Relaxed structures: F-43m BN(110) on P3121 GeO2(10-10)

6 cells of BN(110) on 2 of GeO2(10-10), with [1-10] along [1-210]; the film is strained by +4.3% and −3.5% in the plane and −0.6% along its normal. The learned potential PET-MAD placed the film on the substrate, for up to three pairs of terminations. DFT then relaxed up to 6 Å on each side of the interface, with the rest of the substrate held and the rest of the film rigid, and the same atoms of each slab alone.

The interface (66 B, 30 Ge, 66 N and 60 O atoms), relaxed in r2SCAN+rVV10:
222
Lattice="4.9275 0 0 0 11.3015 0 0 0 48" pbc="T T F"
O 3.996 3.271 7.235
O 3.996 8.922 7.235
O 3.451 0.461 7.273
O 3.451 6.112 7.273
Ge 4.15 1.807 8.17
Ge 3.368 4.598 8.167
Ge 4.15 7.457 8.17
Ge 3.368 10.249 8.167
O 0.873 1.37 8.52
O 0.873 7.021 8.52
O 1.722 4.316 8.65
O 1.722 9.967 8.65
Ge 0.918 5.572 9.536
Ge 0.918 11.223 9.536
O 3.463 2.228 9.714
O 4.224 4.963 9.695
O 3.463 7.878 9.714
O 4.224 10.613 9.695
O 1.615 0.395 11.044
O 1.615 6.046 11.044
Ge 2.657 1.8 11.191
Ge 2.657 7.45 11.191
O 1.709 3.216 11.54
O 1.709 8.867 11.54
O 3.76 1.395 12.495
O 3.76 7.046 12.495
O 4.369 4.255 12.847
O 4.369 9.906 12.847
Ge 1.1 3.767 13.081
Ge 1.1 9.418 13.081
Ge 3.564 0 13.538
Ge 3.564 5.651 13.538
O 1.905 5.162 13.772
O 1.905 10.813 13.772
O 1.296 2.372 14.123
O 1.296 8.023 14.123
O 4.19 0.488 15.091
O 4.19 6.139 15.091
Ge 0.264 1.884 15.443
Ge 0.264 7.534 15.443
O 4.19 3.279 15.795
O 4.19 8.93 15.795
O 1.296 1.395 16.762
O 1.296 7.046 16.762
O 1.905 4.255 17.114
O 1.905 9.906 17.114
Ge 3.564 3.767 17.348
Ge 3.564 9.418 17.348
Ge 1.1 0 17.805
Ge 1.1 5.651 17.805
O 4.369 5.162 18.039
O 4.369 10.813 18.039
O 3.76 2.372 18.391
O 3.76 8.023 18.391
O 1.726 0.488 19.358
O 1.726 6.139 19.358
Ge 2.727 1.884 19.71
Ge 2.727 7.534 19.71
O 1.726 3.279 20.062
O 1.726 8.93 20.062
O 3.76 1.395 21.03
O 3.76 7.046 21.03
O 4.369 4.255 21.381
O 4.369 9.906 21.381
Ge 1.1 3.767 21.616
Ge 1.1 9.418 21.616
Ge 3.585 5.651 22.06
Ge 3.582 11.297 22.055
O 1.924 10.83 22.248
O 1.924 5.178 22.253
O 1.329 2.331 22.563
O 1.118 8.325 23.009
O 4.439 6.157 23.477
O 4.372 0.293 23.582
Ge 0.352 1.746 23.871
O 4.028 2.922 24.139
Ge 4.925 7.665 24.2
O 3.739 8.828 24.869
O 2.785 5.242 25.013
O 1.603 1.53 25.068
Ge 3.859 3.975 25.512
O 0.801 7.141 25.674
O 0.557 4.218 26.021
Ge 1.586 5.631 26.2
Ge 1.712 0.744 26.581
Ge 3.228 8.83 26.576
O 0.523 10.829 26.736
O 2.936 3.385 26.84
O 3.089 7.109 26.843
O 3.072 10.914 26.817
B 0.594 10.156 27.98
N 1.819 1.802 28.145
N 4.307 1.847 28.146
B 3.099 2.709 28.069
N 1.803 5.664 28.122
N 1.88 9.339 28.123
N 4.256 9.342 28.132
N 4.296 5.618 28.214
B 3.101 6.499 28.159
B 3.059 10.319 28.202
B 0.562 2.56 28.352
B 0.542 6.35 28.436
B 4.306 0.853 29.33
N 0.594 3.687 29.339
B 1.829 4.587 29.328
B 4.27 4.613 29.342
N 0.595 11.201 29.345
B 1.815 0.822 29.399
N 3.047 3.685 29.351
N 0.592 7.492 29.361
N 3.055 7.469 29.392
B 1.843 8.4 29.35
B 4.272 8.393 29.362
N 3.063 11.246 29.394
B 3.06 2.745 30.636
N 1.818 5.561 30.63
B 3.055 6.508 30.645
N 1.823 9.339 30.647
N 4.289 9.334 30.641
B 0.592 10.276 30.624
N 1.821 1.803 30.651
N 4.288 1.798 30.656
B 0.585 2.725 30.673
N 4.283 5.558 30.674
B 0.584 6.491 30.679
B 3.058 10.272 30.658
B 1.821 0.856 31.913
B 4.285 0.856 31.913
N 0.588 3.681 31.913
N 3.052 3.681 31.913
B 1.821 4.623 31.913
B 4.285 4.623 31.913
N 0.588 7.448 31.913
N 3.052 7.448 31.913
B 1.821 8.391 31.913
B 4.285 8.391 31.913
N 0.588 11.215 31.913
N 3.052 11.215 31.913
N 1.82 1.797 33.182
N 4.284 1.797 33.182
B 0.589 2.74 33.182
B 3.053 2.74 33.182
N 1.82 5.564 33.182
N 4.284 5.564 33.182
B 0.589 6.507 33.182
B 3.053 6.507 33.182
N 1.82 9.332 33.182
N 4.284 9.332 33.182
B 0.589 10.274 33.182
B 3.053 10.274 33.182
B 1.821 0.856 34.451
B 4.285 0.856 34.451
N 0.588 3.681 34.452
N 3.052 3.681 34.452
B 1.821 4.623 34.451
B 4.285 4.623 34.451
N 0.588 7.448 34.452
N 3.052 7.448 34.452
B 1.821 8.391 34.451
B 4.285 8.391 34.451
N 0.588 11.215 34.452
N 3.052 11.215 34.452
N 1.82 1.797 35.721
N 4.284 1.797 35.721
B 0.589 2.74 35.721
B 3.053 2.74 35.721
N 1.82 5.564 35.721
N 4.284 5.564 35.721
B 0.589 6.507 35.721
B 3.053 6.507 35.721
N 1.82 9.332 35.721
N 4.284 9.332 35.721
B 0.589 10.274 35.721
B 3.053 10.274 35.721
B 1.821 0.856 36.989
B 4.285 0.856 36.989
N 0.588 3.681 36.99
N 3.052 3.681 36.99
B 1.821 4.623 36.989
B 4.285 4.623 36.989
N 0.588 7.448 36.99
N 3.052 7.448 36.99
B 1.821 8.391 36.989
B 4.285 8.391 36.989
N 0.588 11.215 36.99
N 3.052 11.215 36.99
N 1.82 1.797 38.244
N 4.284 1.797 38.244
B 0.589 2.734 38.229
B 3.052 2.734 38.229
N 1.82 5.564 38.244
N 4.284 5.564 38.244
B 0.589 6.501 38.229
B 3.052 6.501 38.229
N 1.82 9.331 38.244
N 4.284 9.331 38.244
B 0.589 10.269 38.229
B 3.052 10.269 38.229
B 1.82 0.85 39.572
B 4.284 0.85 39.572
N 0.588 3.708 39.557
N 3.052 3.708 39.557
B 1.82 4.617 39.572
B 4.284 4.617 39.572
N 0.588 7.476 39.557
N 3.052 7.476 39.557
B 1.82 8.384 39.572
B 4.284 8.384 39.572
N 0.588 11.243 39.557
N 3.052 11.243 39.557
B 0.589 2.55 40.539
B 3.052 2.55 40.539
B 0.589 6.318 40.539
B 3.052 6.318 40.539
B 0.589 10.085 40.539
B 3.052 10.085 40.539
N 1.821 1.861 40.756
N 4.285 1.861 40.756
N 1.821 5.628 40.756
N 4.285 5.628 40.756
N 1.821 9.395 40.756
N 4.285 9.395 40.756

The strained slab of F-43m BN(110) alone (66 B and 66 N atoms), relaxed in r2SCAN+rVV10:
132
Lattice="4.9275 0 0 0 11.3015 0 0 0 25.92" pbc="T T F"
N 1.801 1.877 6.655
N 4.263 1.876 6.655
N 1.802 5.641 6.65
N 4.264 5.642 6.652
N 1.8 9.408 6.66
N 4.263 9.407 6.659
B 0.568 2.571 6.859
B 3.033 2.573 6.859
B 0.57 6.336 6.855
B 3.033 6.337 6.856
B 0.567 10.104 6.864
B 3.032 10.104 6.864
B 1.8 0.86 7.827
B 4.262 0.855 7.823
B 1.802 4.623 7.822
B 4.267 4.624 7.823
N 0.567 7.48 7.849
B 1.801 8.385 7.827
B 4.264 8.389 7.829
N 0.571 3.716 7.851
N 3.035 3.718 7.851
N 3.034 7.48 7.851
N 0.569 11.252 7.854
N 3.029 11.252 7.852
N 1.802 1.807 9.169
N 4.266 1.801 9.165
B 0.568 2.736 9.178
B 3.036 2.736 9.178
N 1.801 5.568 9.165
N 4.263 5.57 9.165
B 0.569 6.502 9.178
B 3.031 6.502 9.179
N 1.8 9.336 9.165
N 4.262 9.34 9.168
B 0.568 10.269 9.179
B 3.03 10.271 9.178
B 1.801 0.867 10.424
B 4.265 0.867 10.424
N 0.569 3.692 10.424
N 3.032 3.692 10.424
B 1.801 4.634 10.424
B 4.265 4.634 10.424
N 0.569 7.459 10.424
N 3.032 7.459 10.424
B 1.801 8.401 10.424
B 4.265 8.401 10.424
N 0.569 11.226 10.424
N 3.032 11.226 10.424
N 1.8 1.808 11.693
N 4.264 1.808 11.693
B 0.569 2.751 11.693
B 3.033 2.751 11.693
N 1.8 5.575 11.693
N 4.264 5.575 11.693
B 0.569 6.518 11.693
B 3.033 6.518 11.693
N 1.8 9.342 11.693
N 4.264 9.342 11.693
B 0.569 10.285 11.693
B 3.033 10.285 11.693
B 1.801 0.867 12.962
B 4.265 0.867 12.962
N 0.569 3.692 12.962
N 3.032 3.692 12.962
B 1.801 4.634 12.962
B 4.265 4.634 12.962
N 0.569 7.459 12.962
N 3.032 7.459 12.962
B 1.801 8.401 12.962
B 4.265 8.401 12.962
N 0.569 11.226 12.962
N 3.032 11.226 12.962
N 1.8 1.808 14.231
N 4.264 1.808 14.231
B 0.569 2.751 14.231
B 3.033 2.751 14.231
N 1.8 5.575 14.231
N 4.264 5.575 14.231
B 0.569 6.518 14.231
B 3.033 6.518 14.231
N 1.8 9.342 14.231
N 4.264 9.342 14.231
B 0.569 10.285 14.231
B 3.033 10.285 14.231
B 1.801 0.867 15.5
B 4.265 0.867 15.5
N 0.569 3.692 15.5
N 3.032 3.692 15.5
B 1.801 4.634 15.5
B 4.265 4.634 15.5
N 0.569 7.459 15.5
N 3.032 7.459 15.5
B 1.801 8.401 15.5
B 4.265 8.401 15.5
N 0.569 11.226 15.5
N 3.032 11.226 15.5
B 0.569 2.745 16.739
B 3.033 2.745 16.739
B 0.569 6.512 16.739
B 3.033 6.512 16.739
B 0.569 10.279 16.739
B 3.033 10.279 16.739
N 1.8 1.807 16.754
N 4.264 1.807 16.754
N 1.8 5.574 16.754
N 4.264 5.574 16.754
N 1.8 9.341 16.754
N 4.264 9.341 16.754
B 1.801 0.86 18.082
B 4.264 0.86 18.082
N 0.568 3.719 18.068
N 3.032 3.719 18.068
B 1.801 4.628 18.082
B 4.264 4.628 18.082
N 0.568 7.486 18.068
N 3.032 7.486 18.068
B 1.801 8.395 18.082
B 4.264 8.395 18.082
N 0.568 11.254 18.068
N 3.032 11.254 18.068
B 0.569 2.561 19.049
B 3.033 2.561 19.049
B 0.569 6.328 19.049
B 3.033 6.328 19.049
B 0.569 10.096 19.049
B 3.033 10.096 19.049
N 1.801 1.872 19.266
N 4.265 1.872 19.266
N 1.801 5.639 19.266
N 4.265 5.639 19.266
N 1.801 9.406 19.266
N 4.265 9.406 19.266

The interface (66 B, 30 Ge, 66 N and 60 O atoms), relaxed in r2SCAN+rVV10:
222
Lattice="4.9275 0 0 0 11.3015 0 0 0 48" pbc="T T F"
O 1.282 1.756 6.692
O 1.282 7.407 6.692
O 1.879 4.441 7.096
O 1.879 10.092 7.096
Ge 1.12 0.377 7.573
Ge 1.12 6.028 7.573
Ge 3.36 4.082 7.834
Ge 3.36 9.733 7.834
O 4.401 5.41 7.946
O 4.401 11.06 7.946
O 3.791 2.586 8.526
O 3.791 8.236 8.526
O 1.827 0.457 9.25
O 1.827 6.108 9.25
Ge 2.71 1.862 9.744
Ge 2.71 7.513 9.744
O 1.727 3.269 10.108
O 1.727 8.92 10.108
O 3.753 1.383 11.054
O 3.753 7.033 11.054
O 4.374 4.265 11.411
O 4.374 9.915 11.411
Ge 1.099 3.767 11.659
Ge 1.099 9.418 11.659
Ge 3.564 0 12.109
Ge 3.564 5.651 12.109
O 1.905 5.162 12.343
O 1.905 10.813 12.343
O 1.296 2.372 12.695
O 1.296 8.023 12.695
O 4.19 0.488 13.663
O 4.19 6.139 13.663
Ge 0.264 1.884 14.015
Ge 0.264 7.534 14.015
O 4.19 3.279 14.366
O 4.19 8.93 14.366
O 1.296 1.395 15.334
O 1.296 7.046 15.334
O 1.905 4.255 15.686
O 1.905 9.906 15.686
Ge 3.564 3.767 15.92
Ge 3.564 9.418 15.92
Ge 1.1 0 16.377
Ge 1.1 5.651 16.377
O 4.369 5.162 16.611
O 4.369 10.813 16.611
O 3.76 2.372 16.963
O 3.76 8.023 16.963
O 1.726 0.488 17.93
O 1.726 6.139 17.93
Ge 2.727 1.884 18.282
Ge 2.727 7.534 18.282
O 1.726 3.279 18.634
O 1.726 8.93 18.634
O 3.76 1.395 19.601
O 3.76 7.046 19.601
O 4.369 4.255 19.953
O 4.369 9.906 19.953
Ge 1.1 3.767 20.187
Ge 1.1 9.418 20.187
Ge 3.564 0 20.644
Ge 3.564 5.651 20.644
O 1.905 5.162 20.878
O 1.905 10.813 20.878
O 1.296 2.372 21.23
O 1.296 8.023 21.23
O 4.207 0.51 22.181
O 4.267 6.035 22.182
Ge 0.279 1.9 22.579
Ge 0.426 7.346 22.57
O 4.371 8.689 23.043
O 4.263 3.157 23.335
O 1.506 1.353 23.681
O 1.499 6.747 23.806
O 2.075 9.732 23.852
Ge 3.692 9.417 24.44
Ge 1.332 11.164 24.531
O 2.118 4.112 24.869
O 4.613 10.824 24.889
Ge 3.785 3.583 24.985
Ge 1.282 5.616 25.135
O 4.565 5.101 25.405
O 2.354 0.04 25.89
O 3.705 8.382 25.862
O 4.029 2.243 26.107
O 1.674 6.595 26.54
Ge 2.812 1.267 26.982
Ge 2.373 8.158 26.96
O 1.553 2.346 27.372
O 1.5 9.583 27.385
N 2.894 0.1 28.586
B 1.63 3.11 28.581
B 1.595 10.458 28.559
N 0.416 0.056 28.669
N 0.405 3.93 28.723
N 2.882 3.916 28.706
N 0.401 7.526 28.744
N 2.863 7.511 28.679
B 4.114 3.231 28.872
B 4.133 6.801 28.941
B 4.143 10.68 28.862
B 1.594 6.772 28.953
B 0.433 1.088 29.842
B 2.859 1.113 29.896
N 1.644 1.993 29.914
N 4.109 2.003 29.862
B 0.414 4.808 29.917
B 2.873 4.804 29.907
B 0.417 8.607 29.895
B 2.865 8.626 29.937
N 1.652 9.512 29.898
N 4.099 9.516 29.859
N 1.645 5.733 29.96
N 4.101 5.748 29.956
N 0.411 0.114 31.2
N 2.878 0.118 31.177
B 1.642 2.93 31.184
B 4.109 2.954 31.214
N 0.412 3.883 31.223
N 2.874 3.88 31.22
B 1.639 6.717 31.238
B 4.112 6.716 31.236
N 0.41 7.663 31.22
N 2.879 7.658 31.202
B 1.64 10.485 31.184
B 4.112 10.508 31.221
B 0.413 1.058 32.469
B 2.877 1.058 32.469
N 1.644 2 32.469
N 4.108 2 32.469
B 0.413 4.825 32.469
B 2.877 4.825 32.469
N 1.644 5.767 32.469
N 4.108 5.767 32.469
B 0.413 8.592 32.469
B 2.877 8.592 32.469
N 1.644 9.534 32.469
N 4.108 9.534 32.469
N 0.412 0.117 33.738
N 2.876 0.117 33.738
B 1.645 2.941 33.738
B 4.109 2.941 33.738
N 0.412 3.884 33.738
N 2.876 3.884 33.738
B 1.645 6.708 33.738
B 4.109 6.708 33.738
N 0.412 7.651 33.738
N 2.876 7.651 33.738
B 1.645 10.475 33.738
B 4.109 10.475 33.738
B 0.413 1.058 35.007
B 2.877 1.058 35.007
N 1.644 2 35.007
N 4.108 2 35.007
B 0.413 4.825 35.007
B 2.877 4.825 35.007
N 1.644 5.767 35.007
N 4.108 5.767 35.007
B 0.413 8.592 35.007
B 2.877 8.592 35.007
N 1.644 9.534 35.007
N 4.108 9.534 35.007
N 0.412 0.117 36.276
N 2.876 0.117 36.276
B 1.645 2.941 36.276
B 4.109 2.941 36.276
N 0.412 3.884 36.276
N 2.876 3.884 36.276
B 1.645 6.708 36.276
B 4.109 6.708 36.276
N 0.412 7.651 36.276
N 2.876 7.651 36.276
B 1.645 10.475 36.276
B 4.109 10.475 36.276
B 0.413 1.058 37.545
B 2.877 1.058 37.545
N 1.644 2 37.545
N 4.108 2 37.545
B 0.413 4.825 37.545
B 2.877 4.825 37.545
N 1.644 5.767 37.545
N 4.108 5.767 37.545
B 0.413 8.592 37.545
B 2.877 8.592 37.545
N 1.644 9.534 37.545
N 4.108 9.534 37.545
N 0.412 0.117 38.799
N 2.876 0.117 38.799
B 1.645 2.947 38.784
B 4.108 2.947 38.784
N 0.412 3.884 38.799
N 2.876 3.884 38.799
B 1.645 6.714 38.784
B 4.108 6.714 38.784
N 0.412 7.652 38.799
N 2.876 7.652 38.799
B 1.645 10.481 38.784
B 4.108 10.481 38.784
B 0.413 1.064 40.127
B 2.876 1.064 40.127
N 1.644 1.973 40.113
N 4.107 1.973 40.113
B 0.413 4.831 40.127
B 2.876 4.831 40.127
N 1.644 5.74 40.113
N 4.107 5.74 40.113
B 0.413 8.598 40.127
B 2.876 8.598 40.127
N 1.644 9.507 40.113
N 4.107 9.507 40.113
B 1.645 3.13 41.094
B 4.108 3.13 41.094
B 1.645 6.898 41.094
B 4.108 6.898 41.094
B 1.645 10.665 41.094
B 4.108 10.665 41.094
N 0.413 0.053 41.311
N 2.877 0.053 41.311
N 0.413 3.82 41.311
N 2.877 3.82 41.311
N 0.413 7.587 41.311
N 2.877 7.587 41.311
